Relaxed structures from a DFT study of these cases:
- solid C9H21O3Sb (SMILES CC(C)[O][Sb]([O]C(C)C)[O]C(C)C); molecular crystal, 8 formula units per primitive cell
- gaseous C9H21O3Sb (SMILES CC(C)[O][Sb]([O]C(C)C)[O]C(C)C); 8 formula units per primitive cell

They can include metastable forms, forms that only their symmetry keeps from distorting, and reference structures, such as a clean host or a free molecule. Many lattices were held, and may come from another functional.

The crystal (C9H21O3Sb), relaxed in rev-vdW-DF2 with the lattice free:
{"group": "Pbca", "cell": {"a": 8.917, "b": 18.607, "c": 15.253}, "sites": [["C", "8c", 0.0296, 0.6185, 0.3464], ["C", "8c", 0.0467, 0.1361, 0.2402], ["C", "8c", 0.0665, 0.2169, 0.2526], ["C", "8c", 0.1245, 0.0783, 0.689], ["C", "8c", 0.1555, 0.558, 0.5872], ["C", "8c", 0.1699, 0.6655, 0.0108], ["C", "8c", 0.178, 0.7458, 0.0288], ["C", "8c", 0.207, 0.025, 0.6306], ["C", "8c", 0.2485, 0.6448, 0.9257], ["H", "8c", 0.0273, 0.0524, 0.7207], ["H", "8c", 0.0386, 0.1363, 0.0974], ["H", "8c", 0.0439, 0.7439, 0.248], ["H", "8c", 0.0491, 0.5602, 0.3523], ["H", "8c", 0.073, 0.5739, 0.6374], ["H", "8c", 0.0842, 0.1242, 0.6499], ["H", "8c", 0.1019, 0.5192, 0.5425], ["H", "8c", 0.1183, 0.7248, 0.4767], ["H", "8c", 0.1211, 0.2289, 0.3158], ["H", "8c", 0.1244, 0.7415, 0.592], ["H", "8c", 0.1326, 0.1612, 0.9271], ["H", "8c", 0.1359, 0.2399, 0.1997], ["H", "8c", 0.1389, 0.6461, 0.3496], ["H", "8c", 0.1598, 0.1109, 0.2405], ["H", "8c", 0.1857, 0.6065, 0.5498], ["H", "8c", 0.1938, 0.6716, 0.8696], ["H", "8c", 0.1993, 0.0982, 0.7413], ["H", "8c", 0.2047, 0.2352, 0.5303], ["H", "8c", 0.223, 0.6364, 0.066], ["H", "8c", 0.2413, 0.522, 0.1701], ["H", "8c", 0.2431, 0.5862, 0.9153], ["O", "8c", 0.0136, 0.6449, 0.0046], ["O", "8c", 0.0446, 0.6064, 0.1905], ["O", "8c", 0.1093, 0.501, 0.061], ["Sb", "8c", 0.0646, 0.0688, 0.4164]]}

A free molecule (9 C, 21 H, 3 O and 1 Sb atoms), relaxed in rev-vdW-DF2:
34
pbc="F F F"
H -2.13 1.891 1.778
H -3.26 2.552 0.565
H -1.797 3.474 1.02
H -0.901 2.021 -2.363
H -1.061 3.552 -1.466
H -2.526 2.634 -1.923
H 1.974 -2.427 -0.661
H 3.443 -2.04 -1.601
H 2.952 -0.998 -0.232
H 1.937 1.019 -3.277
H 2.928 1.064 -1.794
H 3.424 0.033 -3.168
H 1.579 -2.131 1.839
H 0.972 -1.548 3.414
H 0.359 -3.082 2.729
H -2.468 -0.644 2.095
H -1.453 -0.627 3.568
H -2.052 -2.178 2.911
H -0.365 1.66 0.029
H 1.372 -1.365 -2.844
H -0.066 -0.3 1.5
O -2.017 0.461 -0.439
O 0.642 -0.147 -1.297
O -0.767 -2.046 0.573
Sb -1.087 -1.128 -1.15
C -2.198 2.464 0.842
C -1.482 2.541 -1.586
C 2.579 -1.605 -1.073
C 2.559 0.413 -2.603
C 0.69 -2.062 2.481
C -1.678 -1.178 2.64
C -1.422 1.773 -0.271
C 1.752 -0.734 -2.011
C -0.431 -1.31 1.775

A free molecule (9 C, 21 H, 3 O and 1 Sb atoms), relaxed in rev-vdW-DF2:
34
pbc="F F F"
H -1.266 2.051 1.832
H -2.42 3.024 0.88
H -0.706 3.522 0.987
H -0.561 3.509 -1.604
H -2.267 2.985 -1.707
H -0.979 2.012 -2.481
H 1.82 1.371 -1.993
H 3.272 0.36 -1.744
H 2.299 0.183 -3.233
H 1.324 -2.841 -1.158
H 1.981 -2.344 -2.747
H 2.976 -2.174 -1.271
H 1.57 -2.015 1.625
H 1.051 -1.485 3.251
H 0.42 -3.008 2.559
H -2.471 -0.58 2.174
H -1.382 -0.651 3.586
H -2.011 -2.164 2.871
H -0.035 1.455 -0.258
H 1.341 -0.484 -0.391
H -0.129 -0.191 1.46
O -1.995 0.714 -0.327
O 0.072 -0.608 -2.055
O -0.815 -1.921 0.494
Sb -1.612 -1.068 -1.111
C -1.383 2.656 0.921
C -1.229 2.632 -1.608
C 2.248 0.371 -2.15
C 1.953 -2.1 -1.674
C 0.72 -1.976 2.322
C -1.653 -1.148 2.641
C -1.076 1.83 -0.322
C 1.394 -0.696 -1.477
C -0.451 -1.222 1.706
